Relaxed structures: Pbam Ca2SnO4(101) on P4mm BaTiO3(110)

1 cell of Ca2SnO4(101) on 3 of BaTiO3(110), with [10-1] along [1-11]; the film is strained by +4.9% and +1.5% in the plane and −2.5% along its normal. The learned potential PET-MAD placed the film on the substrate, for up to three pairs of terminations. DFT then relaxed up to 6 Å on each side of the interface, with the rest of the substrate held and the rest of the film rigid, and the same atoms of each slab alone.

The interface (21 Ba, 26 Ca, 115 O, 13 Sn and 21 Ti atoms), relaxed in r2SCAN+rVV10:
196
Lattice="4.0379 5.6231 0 -8.0758 5.6231 0 0 0 51.2" pbc="T T F"
O -6.103 7.019 6.751
O -2.065 7.019 6.751
O 1.973 7.019 6.751
Ba -4.04 5.618 7.772
Ba -0.002 5.618 7.772
Ba -4.04 11.241 7.772
O -4.111 2.929 7.934
O -0.074 2.929 7.934
O -4.111 8.552 7.934
Ti -1.979 2.592 8.015
Ti -6.017 8.215 8.015
Ti -1.979 8.215 8.015
O -6.12 4.353 9.258
O -2.082 4.353 9.258
O 1.956 4.353 9.258
O -2.053 1.456 9.421
O -6.091 7.079 9.421
O -2.053 7.079 9.421
Ti -5.972 5.542 10.728
Ti -1.935 5.542 10.728
Ti 2.103 5.542 10.728
O -4.129 5.612 10.725
O -0.091 5.612 10.725
O 3.947 5.612 10.725
Ba 0.016 2.79 10.771
Ba -4.022 8.413 10.771
Ba 0.016 8.413 10.771
O -2.063 4.217 12.153
O 1.974 4.217 12.153
O -6.101 7.029 12.153
O -2.063 7.029 12.153
O 1.974 7.029 12.153
O -2.063 9.841 12.153
Ti -1.951 2.812 13.559
O -0.085 2.812 13.559
Ba -8.063 5.623 13.559
Ba -4.025 5.623 13.559
Ba 0.013 5.623 13.559
Ti -5.989 8.435 13.559
O -4.123 8.435 13.559
Ti -1.951 8.435 13.559
O -0.085 8.435 13.559
O -2.063 4.217 14.965
O 1.974 4.217 14.965
O -6.101 7.029 14.965
O -2.063 7.029 14.965
O 1.974 7.029 14.965
O -2.063 9.841 14.965
Ba -4.025 2.812 16.371
Ba 0.013 2.812 16.371
Ti -5.989 5.623 16.371
O -4.123 5.623 16.371
Ti -1.951 5.623 16.371
O -0.085 5.623 16.371
Ti 2.087 5.623 16.371
O 3.953 5.623 16.371
Ba -4.025 8.435 16.371
O -2.063 4.217 17.776
O 1.974 4.217 17.776
O -6.101 7.029 17.776
O -2.063 7.029 17.776
O 1.974 7.029 17.776
O -2.063 9.841 17.776
Ti -1.951 2.812 19.182
O -0.085 2.812 19.182
Ba -8.063 5.623 19.182
Ba -4.025 5.623 19.182
Ba 0.013 5.623 19.182
Ti -5.989 8.435 19.182
O -4.123 8.435 19.182
Ti -1.951 8.435 19.182
O -0.085 8.435 19.182
O -2.05 4.221 20.605
O 1.977 4.242 20.637
O -6.111 4.256 20.553
O 1.977 7.037 20.595
O -6.124 7.093 20.581
O -2.06 7.07 20.574
Ba -4.024 2.823 21.963
Ba -0.014 2.833 21.963
Ti -5.998 5.543 21.976
Ti 2.114 5.598 21.984
O 3.952 5.644 22.004
O -4.147 5.661 21.978
O -0.081 5.656 22.043
Ba -4.014 8.431 22.002
Ti -1.932 5.637 22.052
O -2.082 9.87 23.284
O -2.02 1.444 23.38
O -2.085 7.069 23.362
O -2.101 4.355 23.481
O 1.948 4.375 23.523
O -6.119 7.024 23.473
Ti -1.978 2.651 24.734
Ti 1.976 2.77 24.672
O -0.122 3.008 24.695
O -0.018 8.376 24.656
Ba -3.977 5.669 24.774
Ti -1.855 8.42 24.846
Ba 0.022 5.688 24.926
O -4.24 8.625 24.907
Ba -7.983 5.689 25.032
O -5.898 4.352 25.866
O -1.967 1.538 26.144
O -2.193 7.194 26.172
O -6.285 7.723 26.34
O -3.415 4.178 27.15
Ca -4.289 8.451 27.296
Sn -5.273 4.613 27.781
Ca -1.949 5.683 27.931
O -3.241 10.534 27.94
Ca -2.355 2.537 28.325
O -4.627 6.467 28.34
O -0.389 3.822 28.386
Ca 0.91 1.715 28.516
O 0.009 6.664 28.529
O 2.358 3.546 29.14
Sn 1.049 5.07 29.147
O 2.701 6.403 29.608
O -5.201 4.052 29.727
O -2.458 5.622 30.044
Ca -3.687 10.148 30.139
Sn -4.389 6.013 30.413
Ca -1.033 7.466 30.516
O -6.36 6.501 30.655
O 0.635 5.197 31.13
O -3.718 7.922 31.066
O -3.003 2.619 31.268
Ca 1.863 3.079 31.53
Sn 2.199 6.667 31.71
Ca -1.57 4.468 31.785
O 3.329 5.029 32.097
O -0.306 2.407 32.406
O -4.202 5.465 32.421
O -1.433 6.848 32.695
Ca -6.651 5.88 32.905
Sn -3.383 7.365 33.081
Ca -4.155 3.227 33.255
O -5.331 7.885 33.467
O 1.617 6.694 33.758
O -2.608 9.26 33.792
O -2.017 4.068 34.081
Ca 2.831 4.542 34.299
Sn -0.872 2.426 34.466
Ca -0.534 5.937 34.633
O 0.278 0.787 34.851
O -3.171 6.844 35.141
O 0.68 3.781 35.176
O -0.447 8.222 35.465
Ca -5.665 7.254 35.676
Sn -2.396 8.738 35.852
Ca -3.169 4.601 36.025
O -4.345 9.258 36.238
O -1.434 2.445 36.528
O -5.66 5.01 36.562
O -1.031 5.441 36.851
Ca -0.22 0.292 37.07
Sn 0.115 3.8 37.237
Ca 0.453 7.311 37.403
O 1.264 2.161 37.621
O 1.666 5.155 37.947
O -2.184 8.218 37.912
O -3.498 3.972 38.236
Ca -4.678 8.627 38.446
Sn -5.448 4.489 38.622
Ca -2.183 5.975 38.796
O -3.359 10.632 39.008
O -0.448 3.818 39.299
O -4.673 6.384 39.333
O -0.063 6.833 39.582
Ca 0.825 1.707 39.888
Sn 1.085 5.193 39.974
Ca -2.608 3.133 40.145
O -1.409 1.036 40.508
O 2.251 3.605 40.45
O -5.16 3.95 40.667
O -2.45 5.322 40.987
Ca -3.589 10.007 41.278
Sn -4.421 5.842 41.363
Ca -1.15 7.329 41.513
O -6.348 6.35 41.794
O -3.609 7.745 41.819
O 0.547 5.414 42.026
O -3.127 2.652 42.508
Sn 2.249 6.769 42.513
Ca 1.745 3.323 42.771
Ca -1.552 4.603 42.979
O 3.184 5.16 43.136
O -0.395 2.487 43.196
O -3.975 5.389 43.404
O -1.553 6.817 43.856
Sn -3.467 7.505 43.861
Ca -6.893 6.008 43.981
O -2.621 9.367 44.08
Ca -4.555 3.296 44.152
O -5.332 7.692 44.444

The strained slab of Pbam Ca2SnO4(101) alone (26 Ca, 52 O and 13 Sn atoms), relaxed in r2SCAN+rVV10:
91
Lattice="4.0379 5.6231 0 -8.0758 5.6231 0 0 0 30.24" pbc="T T F"
O -3.503 4.159 6.53
Ca -4.276 8.549 6.823
O -2.167 8.114 6.898
Ca -1.946 5.845 7.013
Sn -5.364 4.352 7.116
O -3.237 10.652 7.117
O -4.854 6.461 7.569
O -0.362 3.753 7.784
O 0.093 6.69 7.83
Ca 0.794 1.628 7.994
Ca -2.506 2.916 8.209
O 2.366 3.583 8.455
Sn 1.037 5.093 8.456
O 2.731 6.441 8.94
O -5.214 4.113 9.15
O -2.486 5.503 9.185
Ca -3.654 10.15 9.449
Sn -4.41 6.017 9.616
Ca -1.201 7.471 9.693
O -6.381 6.534 9.981
O -3.672 7.905 10.293
O -3.006 2.632 10.517
O 0.649 5.203 10.452
Ca 1.846 3.102 10.824
Sn 2.196 6.666 10.997
Ca -1.577 4.533 11.088
O 3.343 5.023 11.378
O -0.309 2.415 11.669
O -4.163 5.495 11.662
O -1.436 6.856 11.958
Ca -6.654 5.888 12.169
Sn -3.385 7.373 12.344
Ca -4.158 3.235 12.518
O -5.334 7.893 12.731
O 1.614 6.702 13.021
O -2.611 9.268 13.055
O -2.02 4.076 13.344
Ca 2.829 4.55 13.563
Sn -0.874 2.434 13.73
Ca -0.536 5.945 13.896
O 0.276 0.795 14.114
O 0.677 3.789 14.44
O -3.173 6.852 14.405
O -0.45 8.23 14.729
Ca -5.667 7.262 14.939
Sn -2.399 8.746 15.115
Ca -3.172 4.609 15.289
O -4.348 9.266 15.501
O -1.437 2.453 15.792
O -5.662 5.018 15.826
O -1.033 5.449 16.114
Ca -0.223 0.3 16.333
Sn 0.112 3.808 16.5
Ca 0.45 7.319 16.667
O 1.262 2.169 16.885
O 1.664 5.163 17.21
O -2.187 8.226 17.175
O -3.501 3.98 17.499
Ca -4.681 8.635 17.71
Sn -5.45 4.497 17.886
Ca -2.185 5.983 18.06
O -3.361 10.64 18.272
O -0.451 3.826 18.562
O -4.676 6.392 18.596
O -0.065 6.841 18.846
Ca 0.822 1.715 19.152
Sn 1.083 5.201 19.238
Ca -2.61 3.141 19.409
O 2.248 3.613 19.714
O -1.411 1.044 19.771
O -5.163 3.958 19.931
O -2.453 5.33 20.25
Ca -3.592 10.015 20.542
Sn -4.424 5.85 20.627
Ca -1.153 7.337 20.777
O -6.35 6.358 21.058
O -3.612 7.753 21.082
O 0.544 5.422 21.29
O -3.13 2.66 21.771
Sn 2.246 6.777 21.776
Ca 1.743 3.331 22.034
Ca -1.554 4.611 22.243
O 3.182 5.168 22.399
O -0.398 2.495 22.459
O -3.978 5.397 22.667
O -1.556 6.825 23.119
Sn -3.469 7.513 23.124
Ca -6.895 6.016 23.244
O -2.624 9.375 23.344
Ca -4.557 3.304 23.416
O -5.335 7.7 23.708
